Relaxed structures: Nb2WCo9

One point defect at a time was put into Nb2WCo9: Co vacancy (site 3 of 3); Nb vacancy (site 2 of 2). The perfect cell has 36 atoms. Its lattice was held, and the atoms relaxed.

Nb2WCo9 (R3m), relaxed in r2SCAN:
{"group": "R3m", "cell": {"a": 5.087, "c": 18.493}, "sites": [["Co", "9b", 0.0156, 0.5078, 0.0022], ["Co", "9b", 0.1686, 0.3372, 0.1147], ["Co", "9b", 0.176, 0.3519, 0.8904], ["Nb", "3a", 0, 0, 0.7798], ["Nb", "3a", 0, 0, 0.9995], ["W", "3a", 0, 0, 0.5615]]}

A neutral Co vacancy (site 3 of 3) in Nb2WCo9 (R3m), 36-atom cell, relaxed in r2SCAN:
35
Lattice="2.5433 -1.4684 -6.1642 -5.0867 2.9368 -6.1642 0 8.8104 0" pbc="T T T"
Co -2.518 5.747 -12.288
Nb -2.583 7.365 -10.319
Co -2.55 2.941 -10.209
Co -1.297 5.144 -10.231
Co -1.277 9.532 -10.22
Co -1.326 2.166 -8.185
Co 0.01 4.493 -8.202
Co -3.874 6.57 -8.198
Co -1.207 6.57 -8.208
Co -2.54 8.88 -8.198
Co -3.755 10.972 -8.171
W -2.535 4.403 -8.113
W 0.006 8.804 -8.113
Nb 0.042 3.047 -6.168
Nb -2.545 7.343 -6.18
Nb 2.469 7.251 -6.168
Co -1.291 0.794 -6.128
Co 1.33 0.76 -6.127
Co -2.536 2.874 -6.127
Co -3.877 5.126 -6.128
Co -1.19 5.188 -6.124
Co -0.001 7.247 -6.124
Co -3.693 9.586 -6.124
Nb -0.004 0.005 -4.079
Co 1.28 2.214 -4.056
Nb -2.55 4.406 -4.079
Co -2.559 8.83 -4.066
Co -1.279 2.206 -4.045
Co -0.02 4.452 -3.989
Co -1.237 6.588 -4.047
Co 1.221 6.602 -3.989
Co 0.004 1.534 -2.02
Co -1.206 3.64 -2.007
Co -1.343 8.024 -2.038
W -0.019 5.885 -1.866

A neutral Co vacancy (site 3 of 3) in Nb2WCo9 (R3m), 36-atom cell, relaxed in PBEsol:
35
Lattice="2.5354 -1.4638 -6.1415 -5.0707 2.9276 -6.1415 0 8.7828 0" pbc="T T T"
Co -2.508 5.731 -12.243
Nb -2.576 7.342 -10.283
Co -2.542 2.929 -10.173
Co -1.293 5.127 -10.194
Co -1.271 9.503 -10.182
Co -1.32 2.161 -8.152
Co 0.008 4.479 -8.169
Co -3.859 6.552 -8.168
Co -1.207 6.552 -8.178
Co -2.533 8.849 -8.168
W -2.527 4.389 -8.083
W 0.006 8.777 -8.083
Co -3.744 10.938 -8.14
Nb -2.534 7.318 -6.158
Co -1.286 0.792 -6.106
Co 1.324 0.756 -6.104
Co -2.528 2.867 -6.104
Nb 0.045 3.033 -6.146
Co -3.864 5.11 -6.106
Co -1.185 5.172 -6.1
Co -0.001 7.223 -6.1
Nb 2.466 7.227 -6.146
Co -3.681 9.553 -6.102
Nb -0.005 0.006 -4.063
Nb -2.543 4.393 -4.063
Co -2.552 8.802 -4.052
Co -1.273 2.201 -4.031
Co 1.276 2.205 -4.041
Co -0.021 4.438 -3.977
Co -1.236 6.569 -4.031
Co 1.217 6.582 -3.977
Co 0.004 1.526 -2.011
Co -1.203 3.629 -1.999
Co -1.34 8 -2.028
W -0.023 5.869 -1.86

A neutral Nb vacancy (site 2 of 2) in Nb2WCo9 (R3m), 36-atom cell, spin-polarized, relaxed in r2SCAN:
35
Lattice="2.5433 -1.4684 -6.1642 -5.0867 2.9368 -6.1642 0 8.8104 0" pbc="T T T"
Nb -2.525 1.458 -12.267
Co -2.56 5.8 -12.282
Co -1.247 0.72 -10.207
Co -2.655 2.958 -10.189
Co -1.294 5.127 -10.208
Nb -2.543 7.345 -10.241
W -0.015 0.008 -8.163
Co -3.844 2.219 -8.244
Co -1.344 2.17 -8.19
Co 0.02 4.489 -8.2
Co -3.877 6.549 -8.2
Co -1.178 6.596 -8.197
Co -2.551 8.889 -8.19
W -2.526 4.421 -8.073
Nb 0.005 2.963 -6.209
Nb -2.564 7.324 -6.209
Co -1.24 0.716 -6.055
Co -2.535 2.865 -6.128
Co -3.899 5.151 -6.122
Co -1.216 5.191 -6.118
Co 1.219 5.206 -6.122
Co -3.749 9.573 -6.128
Co 1.245 0.712 -6.048
Co 0.006 7.376 -6.048
Co -1.224 2.103 -4.065
Nb -2.546 4.404 -4.077
Co -2.433 8.819 -4.065
Co 1.228 2.102 -4.046
Co -0.001 4.431 -4.043
Co -1.207 6.695 -4.046
Co 1.198 6.694 -4.025
Co -0.008 1.434 -2.099
Co -1.246 8.1 -2.099
Co -1.215 3.596 -2.033
W -0.005 5.851 -1.909

A neutral Nb vacancy (site 2 of 2) in Nb2WCo9 (R3m), 36-atom cell, spin-polarized, relaxed in PBEsol:
35
Lattice="2.5354 -1.4638 -6.1415 -5.0707 2.9276 -6.1415 0 8.7828 0" pbc="T T T"
Nb -2.522 1.456 -12.229
Co -2.546 5.783 -12.241
Co -1.244 0.718 -10.164
Co -2.628 2.944 -10.164
Co -1.289 5.112 -10.171
Nb -2.538 7.317 -10.204
Co -3.822 2.207 -8.21
Co -1.338 2.159 -8.153
Co 0.015 4.472 -8.168
Co -3.865 6.534 -8.168
Co -1.185 6.563 -8.155
Co -2.538 8.862 -8.153
W -0.011 0.006 -8.095
W -2.519 4.401 -8.068
Nb -0.001 2.948 -6.162
Nb -2.554 7.309 -6.162
Co 1.271 0.726 -6.076
Co -2.536 2.858 -6.112
Co -3.876 5.144 -6.112
Co -1.211 5.169 -6.1
Co 1.213 5.176 -6.112
Co 0.007 7.318 -6.076
Co -3.743 9.55 -6.112
Co -1.26 0.727 -6.049
Nb -2.535 4.394 -4.062
Co -1.232 2.109 -4.032
Co 1.221 2.093 -4.031
Co -0.001 4.415 -4.03
Co -1.202 6.678 -4.031
Co 1.207 6.66 -4.023
Co -2.442 8.795 -4.032
Co -0.006 1.448 -2.053
Co -1.257 8.064 -2.053
Co -1.206 3.599 -2.014
W 0 5.836 -1.927
